Relaxed structures from a DFT study of CH3CCHCCH adsorbed on Al/Ir-terminated IrAl(110)

They can include metastable forms and reference structures, such as a clean host or a free molecule. Learned potentials proposed many of the starting structures, and made any amorphous part.

A slab (Al32C5H5Ir32), relaxed in rev-vdW-DF2 with the first 32 atoms held:
74
Lattice="10.4141 0 0 -3.4714 9.8185 0 0 0 22.5" pbc="T T F"
Ir 0.868 1.227 6
Al 3.471 1.227 6
Ir 6.075 1.227 6
Al 8.678 1.227 6
Al 0 3.682 6
Ir 2.603 3.682 6
Al 5.207 3.682 6
Ir 7.81 3.682 6
Ir -0.868 6.136 6
Al 1.736 6.136 6
Ir 4.339 6.136 6
Al 6.943 6.136 6
Al -1.736 8.591 6
Ir 0.868 8.591 6
Al 3.471 8.591 6
Ir 6.075 8.591 6
Al 0 0 8.126
Ir 2.603 0 8.126
Al 5.207 0 8.126
Ir 7.81 0 8.126
Ir -0.868 2.455 8.126
Al 1.736 2.455 8.126
Ir 4.339 2.455 8.126
Al 6.943 2.455 8.126
Al -1.736 4.909 8.126
Ir 0.868 4.909 8.126
Al 3.471 4.909 8.126
Ir 6.075 4.909 8.126
Ir -2.603 7.364 8.126
Al 0 7.364 8.126
Ir 2.603 7.364 8.126
Al 5.207 7.364 8.126
Ir 0.867 1.233 10.198
Ir 6.103 1.21 10.233
Ir 2.607 3.681 10.208
Ir 7.774 3.699 10.219
Al 1.721 6.129 10.243
Ir 4.357 6.098 10.199
Ir -0.892 6.166 10.219
Ir 0.866 8.6 10.2
Ir 6.071 8.588 10.215
Al 3.481 1.233 10.258
Al 8.684 1.238 10.269
Al -0.002 3.698 10.265
Al 5.205 3.662 10.303
Al 6.943 6.134 10.285
Al -1.73 8.612 10.281
Al 3.465 8.594 10.287
Ir 2.539 7.315 12.25
Ir 2.629 0.048 12.282
Ir 7.849 0.03 12.331
Ir 4.324 2.431 12.291
Ir -0.849 2.477 12.266
Ir 0.877 4.93 12.28
Al 5.059 7.295 12.34
Ir 7.792 7.4 12.307
Al 0.066 0.082 12.517
Al 6.935 2.461 12.493
Al -1.676 4.909 12.47
Al 3.476 4.877 12.519
Ir 6.163 4.963 12.451
Al -0.024 7.393 12.533
Al 1.759 9.798 12.522
Al 1.733 2.488 12.557
C 6.466 7.875 13.854
C 5.443 8.841 13.891
C 6.385 5.498 14.459
C 6.589 6.803 14.849
H 4.898 8.913 14.844
H 7.205 3.729 15.372
H 5.445 3.817 15.434
C 6.359 4.427 15.512
H 6.704 7.062 15.912
H 6.425 4.848 16.53

A slab (Al32C5H5Ir32), relaxed in rev-vdW-DF2 with the first 32 atoms held:
74
Lattice="10.4141 0 0 -3.4714 9.8185 0 0 0 22.5" pbc="T T F"
Ir 0.868 1.227 6
Al 3.471 1.227 6
Ir 6.075 1.227 6
Al 8.678 1.227 6
Al 0 3.682 6
Ir 2.603 3.682 6
Al 5.207 3.682 6
Ir 7.81 3.682 6
Ir -0.868 6.136 6
Al 1.736 6.136 6
Ir 4.339 6.136 6
Al 6.943 6.136 6
Al -1.736 8.591 6
Ir 0.868 8.591 6
Al 3.471 8.591 6
Ir 6.075 8.591 6
Al 0 0 8.126
Ir 2.603 0 8.126
Al 5.207 0 8.126
Ir 7.81 0 8.126
Ir -0.868 2.455 8.126
Al 1.736 2.455 8.126
Ir 4.339 2.455 8.126
Al 6.943 2.455 8.126
Al -1.736 4.909 8.126
Ir 0.868 4.909 8.126
Al 3.471 4.909 8.126
Ir 6.075 4.909 8.126
Ir -2.603 7.364 8.126
Al 0 7.364 8.126
Ir 2.603 7.364 8.126
Al 5.207 7.364 8.126
Ir 0.877 1.228 10.2
Ir 6.07 1.232 10.206
Al 8.675 1.212 10.239
Ir 2.576 3.706 10.232
Ir 7.763 3.684 10.201
Ir 4.369 6.102 10.221
Ir -0.895 6.156 10.23
Ir 0.872 8.597 10.194
Ir 6.121 8.57 10.232
Al 3.475 1.244 10.258
Al 0.002 3.678 10.286
Al 5.185 3.667 10.297
Al 1.736 6.143 10.272
Al 6.937 6.125 10.274
Al -1.714 8.621 10.289
Al 3.479 8.598 10.265
Ir 7.826 0.024 12.277
Ir 2.648 0.061 12.29
Ir 4.323 2.438 12.299
Ir 9.52 2.372 12.251
Al 8.677 4.718 12.344
Ir 0.884 4.929 12.344
Ir 2.612 7.383 12.268
Ir -2.578 7.342 12.359
Al 5.145 7.44 12.405
Al 0.038 0.002 12.52
Al 6.91 2.447 12.528
Al 1.712 2.471 12.538
Al 3.474 4.896 12.494
Ir 6.126 5.021 12.469
Al 0.077 7.471 12.459
Al 5.246 0.014 12.573
C -1.55 6.316 13.808
C -0.388 5.574 13.908
C 6.482 5.769 14.311
C 7.649 6.579 14.552
H -0.176 5.133 14.892
H 4.572 6.324 15.152
C 5.47 5.734 15.422
H 7.682 7.241 15.428
H 5.115 4.704 15.572
H 5.868 6.126 16.372

A slab (Al32C5H5Ir32), relaxed in rev-vdW-DF2 with the first 32 atoms held:
74
Lattice="10.4141 0 0 -3.4714 9.8185 0 0 0 22.5" pbc="T T F"
Ir 0.868 1.227 6
Al 3.471 1.227 6
Ir 6.075 1.227 6
Al 8.678 1.227 6
Al 0 3.682 6
Ir 2.603 3.682 6
Al 5.207 3.682 6
Ir 7.81 3.682 6
Ir -0.868 6.136 6
Al 1.736 6.136 6
Ir 4.339 6.136 6
Al 6.943 6.136 6
Al -1.736 8.591 6
Ir 0.868 8.591 6
Al 3.471 8.591 6
Ir 6.075 8.591 6
Al 0 0 8.126
Ir 2.603 0 8.126
Al 5.207 0 8.126
Ir 7.81 0 8.126
Ir -0.868 2.455 8.126
Al 1.736 2.455 8.126
Ir 4.339 2.455 8.126
Al 6.943 2.455 8.126
Al -1.736 4.909 8.126
Ir 0.868 4.909 8.126
Al 3.471 4.909 8.126
Ir 6.075 4.909 8.126
Ir -2.603 7.364 8.126
Al 0 7.364 8.126
Ir 2.603 7.364 8.126
Al 5.207 7.364 8.126
Ir 0.871 1.225 10.195
Ir 6.063 1.228 10.199
Al 8.675 1.242 10.239
Ir 2.6 3.683 10.198
Ir 7.777 3.689 10.207
Ir 4.337 6.142 10.227
Ir -0.879 6.161 10.215
Ir 0.904 8.571 10.226
Ir 6.092 8.587 10.211
Al 3.471 1.217 10.255
Al -0.02 3.675 10.258
Al 5.19 3.671 10.286
Al 1.737 6.134 10.279
Al 6.951 6.138 10.277
Al -1.722 8.594 10.297
Al 3.46 8.602 10.304
Ir 2.62 0.026 12.282
Ir 7.837 0.099 12.266
Ir 4.298 2.417 12.284
Ir 9.533 2.428 12.272
Ir 0.851 4.866 12.251
Ir 6.114 4.913 12.307
Al 5.13 7.521 12.343
Ir 7.83 7.249 12.379
Ir 2.553 7.309 12.4
Al 0.043 0.004 12.472
Al 1.706 2.443 12.54
Al 6.908 2.484 12.549
Al -1.705 4.843 12.506
Al 3.471 4.841 12.543
Al -0.03 7.379 12.493
Al 1.764 9.799 12.528
C 5.59 6.152 13.914
C 6.529 7.156 14.022
C 3.115 6.422 14.27
C 4.354 6.006 14.701
H 1.18 5.622 14.869
H 6.541 7.835 14.889
C 1.978 6.277 15.264
H 1.513 7.257 15.453
H 4.447 5.56 15.702
H 2.33 5.866 16.225

A slab (Al32C5H5Ir32), relaxed in rev-vdW-DF2 with the first 32 atoms held:
74
Lattice="10.4141 0 0 -3.4714 9.8185 0 0 0 22.5" pbc="T T F"
Ir 0.868 1.227 6
Al 3.471 1.227 6
Ir 6.075 1.227 6
Al 8.678 1.227 6
Al 0 3.682 6
Ir 2.603 3.682 6
Al 5.207 3.682 6
Ir 7.81 3.682 6
Ir -0.868 6.136 6
Al 1.736 6.136 6
Ir 4.339 6.136 6
Al 6.943 6.136 6
Al -1.736 8.591 6
Ir 0.868 8.591 6
Al 3.471 8.591 6
Ir 6.075 8.591 6
Al 0 0 8.126
Ir 2.603 0 8.126
Al 5.207 0 8.126
Ir 7.81 0 8.126
Ir -0.868 2.455 8.126
Al 1.736 2.455 8.126
Ir 4.339 2.455 8.126
Al 6.943 2.455 8.126
Al -1.736 4.909 8.126
Ir 0.868 4.909 8.126
Al 3.471 4.909 8.126
Ir 6.075 4.909 8.126
Ir -2.603 7.364 8.126
Al 0 7.364 8.126
Ir 2.603 7.364 8.126
Al 5.207 7.364 8.126
Ir 0.903 1.191 10.232
Al 8.692 1.235 10.239
Ir 6.056 1.272 10.202
Ir 2.646 3.665 10.222
Ir 7.805 3.685 10.207
Ir -0.872 6.131 10.194
Ir 4.307 6.154 10.232
Ir 0.84 8.61 10.23
Ir 6.077 8.582 10.2
Al 3.48 1.236 10.274
Al -0.005 3.672 10.265
Al 5.214 3.708 10.298
Al 1.729 6.134 10.273
Al 6.928 6.128 10.258
Al -1.757 8.561 10.288
Al 3.476 8.591 10.286
Al 5.386 0.064 12.343
Ir 7.879 0.052 12.251
Ir 9.528 2.432 12.277
Ir 0.852 4.895 12.268
Ir 6.084 4.93 12.299
Ir 2.59 7.342 12.344
Ir 7.768 7.302 12.29
Al 1.642 2.488 12.405
Ir -0.839 9.802 12.359
Ir 4.249 2.37 12.471
Al 6.939 2.489 12.528
Al 3.484 4.911 12.494
Al -0.076 7.256 12.458
Al 5.183 7.38 12.538
Al 6.954 9.782 12.521
Al 8.678 4.868 12.573
C 0.47 9.174 13.808
C 1.558 8.326 13.908
C 3.667 1.784 14.312
C 3.285 0.413 14.548
H 2.045 8.275 14.893
H 2.447 3.33 15.188
H 2.67 0.162 15.422
C 3.359 2.747 15.425
H 4.17 3.482 15.526
H 3.2 2.239 16.39

A slab (Al32C5H5Ir32), relaxed in rev-vdW-DF2 with the first 32 atoms held:
74
Lattice="10.4141 0 0 -3.4714 9.8185 0 0 0 22.5" pbc="T T F"
Ir 0.868 1.227 6
Al 3.471 1.227 6
Ir 6.075 1.227 6
Al 8.678 1.227 6
Al 0 3.682 6
Ir 2.603 3.682 6
Al 5.207 3.682 6
Ir 7.81 3.682 6
Ir -0.868 6.136 6
Al 1.736 6.136 6
Ir 4.339 6.136 6
Al 6.943 6.136 6
Al -1.736 8.591 6
Ir 0.868 8.591 6
Al 3.471 8.591 6
Ir 6.075 8.591 6
Al 0 0 8.126
Ir 2.603 0 8.126
Al 5.207 0 8.126
Ir 7.81 0 8.126
Ir -0.868 2.455 8.126
Al 1.736 2.455 8.126
Ir 4.339 2.455 8.126
Al 6.943 2.455 8.126
Al -1.736 4.909 8.126
Ir 0.868 4.909 8.126
Al 3.471 4.909 8.126
Ir 6.075 4.909 8.126
Ir -2.603 7.364 8.126
Al 0 7.364 8.126
Ir 2.603 7.364 8.126
Al 5.207 7.364 8.126
Ir 0.902 1.194 10.223
Al 3.48 1.233 10.25
Al 8.696 1.239 10.238
Ir 6.064 1.262 10.208
Ir 2.626 3.672 10.223
Ir 7.803 3.687 10.203
Ir -0.874 6.13 10.196
Ir 4.285 6.16 10.244
Ir 0.856 8.59 10.225
Ir 6.08 8.579 10.201
Al -0.005 3.676 10.27
Al 5.209 3.711 10.292
Al 1.725 6.133 10.287
Al 6.926 6.128 10.264
Al -1.751 8.567 10.282
Al 3.483 8.589 10.294
Ir 2.663 0.042 12.348
Ir 7.912 0.055 12.26
Ir 9.541 2.435 12.274
Ir 0.861 4.898 12.283
Ir 6.085 4.92 12.3
Ir 7.788 7.312 12.291
Al 1.947 9.803 12.329
Ir 4.294 2.355 12.393
Al -0.051 7.311 12.431
Al 1.652 2.494 12.459
Al 6.954 2.486 12.536
Al 3.48 4.874 12.51
Ir 2.592 7.375 12.452
Al 5.207 7.376 12.508
Al -3.418 9.802 12.517
Al 8.682 4.869 12.559
C 3.957 0.188 13.95
C 3.279 1.408 14.008
C 2.053 8.056 14.344
C 1.326 9.184 14.752
H 2.736 1.791 14.88
H 2.377 6.229 15.425
H 3.791 7.279 15.38
C 2.693 7.282 15.472
H 1.462 9.52 15.79
H 2.423 7.69 16.461
